Relaxed point defects in Ga3Si6N11 (P-62m)

Each is one defect in a periodic cell, named by the atoms that it adds and removes. Nearby atoms may have rearranged, and its site needn't be the most stable one. Unless it was free, the lattice is the bulk crystal's, which may come from another functional.

One interstitial He atom (Ga9HeN33Si18), relaxed in r2SCAN with the lattice free:
61
Lattice="0 0 -8.8559 -4.9024 -8.4911 0 -4.9024 8.4911 0" pbc="T T T"
N -4.898 -5.195 -7.38
Ga -1.883 -3.261 -7.38
N -6.952 -1.652 -7.38
N -2.857 -1.645 -7.38
Ga -6.039 0 -7.38
N -2.857 1.645 -7.38
N -6.952 1.652 -7.38
Ga -1.883 3.261 -7.38
N -4.898 5.195 -7.38
Si -4.341 -4.47 -5.904
N -2.552 -4.421 -5.904
N -4.902 -2.83 -5.904
Si -6.603 -2.497 -5.904
Si -3.763 -1.525 -5.904
N -4.7 0 -5.904
Si -3.763 1.525 -5.904
Si -6.603 2.497 -5.904
N -4.902 2.83 -5.904
N -2.552 4.421 -5.904
Si -4.341 4.47 -5.904
N -4.898 -5.195 -4.428
Ga -1.883 -3.261 -4.428
N -6.952 -1.652 -4.428
N -2.857 -1.645 -4.428
Ga -6.039 0 -4.428
N -2.857 1.645 -4.428
N -6.952 1.652 -4.428
Ga -1.883 3.261 -4.428
N -4.898 5.195 -4.428
Si -4.341 -4.47 -2.952
N -2.552 -4.421 -2.952
N -4.902 -2.83 -2.952
Si -6.603 -2.497 -2.952
Si -3.763 -1.525 -2.952
N -4.7 0 -2.952
Si -3.763 1.525 -2.952
Si -6.603 2.497 -2.952
N -4.902 2.83 -2.952
N -2.552 4.421 -2.952
Si -4.341 4.47 -2.952
N -4.898 -5.195 -1.476
Ga -1.883 -3.261 -1.476
N -6.952 -1.652 -1.476
N -2.857 -1.645 -1.476
Ga -6.039 0 -1.476
N -2.857 1.645 -1.476
N -6.952 1.652 -1.476
Ga -1.883 3.261 -1.476
N -4.898 5.195 -1.476
Si -4.341 -4.47 0
N -2.552 -4.421 0
N -4.902 -2.83 0
Si -6.603 -2.497 0
Si -3.763 -1.525 0
N -4.7 0 0
He 0 0 0
Si -3.763 1.525 0
Si -6.603 2.497 0
N -4.902 2.83 0
N -2.552 4.421 0
Si -4.341 4.47 0
